Relaxed crystal structures

Fe2Sc2S5 (Cmc21), relaxed in r2SCAN:
{"group": "Cmc2_1", "cell": {"a": 3.621, "b": 15.672, "c": 10.848}, "sites": [["Sc", "4a", 0, 0.123, 0], ["Sc", "4a", 0, 0.1186, 0.382], ["Fe", "4a", 0, 0.1974, 0.7089], ["Fe", "4a", 0, 0.4157, 0.1726], ["S", "4a", 0, 0.0392, 0.7791], ["S", "4a", 0, 0.3014, 0.0387], ["S", "4a", 0, 0.2941, 0.3645], ["S", "4a", 0, 0.3519, 0.701], ["S", "4a", 0, 0.4937, 0.9939]]}

Fe2Sc2Te5 (Cmc21), relaxed in r2SCAN:
{"group": "Cmc2_1", "cell": {"a": 4.01, "b": 17.867, "c": 12.244}, "sites": [["Sc", "4a", 0, 0.1189, 0], ["Sc", "4a", 0, 0.1196, 0.381], ["Fe", "4a", 0, 0.1902, 0.7009], ["Fe", "4a", 0, 0.3986, 0.1798], ["Te", "4a", 0, 0.0371, 0.7787], ["Te", "4a", 0, 0.2961, 0.0297], ["Te", "4a", 0, 0.2972, 0.3572], ["Te", "4a", 0, 0.3471, 0.6963], ["Te", "4a", 0, 0.4878, 1.0022]]}

La2Fe2Se5 (Cmc21), relaxed in r2SCAN:
{"group": "Cmc2_1", "cell": {"a": 4.123, "b": 17.392, "c": 11.776}, "sites": [["La", "4a", 0, 0.1161, 0], ["La", "4a", 0, 0.1227, 0.3793], ["Fe", "4a", 0, 0.1935, 0.7005], ["Fe", "4a", 0, 0.4043, 0.1729], ["Se", "4a", 0, 0.0388, 0.7491], ["Se", "4a", 0, 0.2965, 0.0395], ["Se", "4a", 0, 0.3022, 0.3464], ["Se", "4a", 0, 0.3449, 0.6925], ["Se", "4a", 0, 0.487, 0.9879]]}

La2Fe2Te5 (Cmc21), relaxed in r2SCAN:
{"group": "Cmc2_1", "cell": {"a": 4.337, "b": 18.869, "c": 12.588}, "sites": [["La", "4a", 0, 0.1161, 0], ["La", "4a", 0, 0.1198, 0.3797], ["Fe", "4a", 0, 0.1871, 0.7004], ["Fe", "4a", 0, 0.3961, 0.1775], ["Te", "4a", 0, 0.04, 0.7529], ["Te", "4a", 0, 0.2951, 0.0355], ["Te", "4a", 0, 0.2982, 0.3483], ["Te", "4a", 0, 0.342, 0.6916], ["Te", "4a", 0, 0.4861, 0.9936]]}
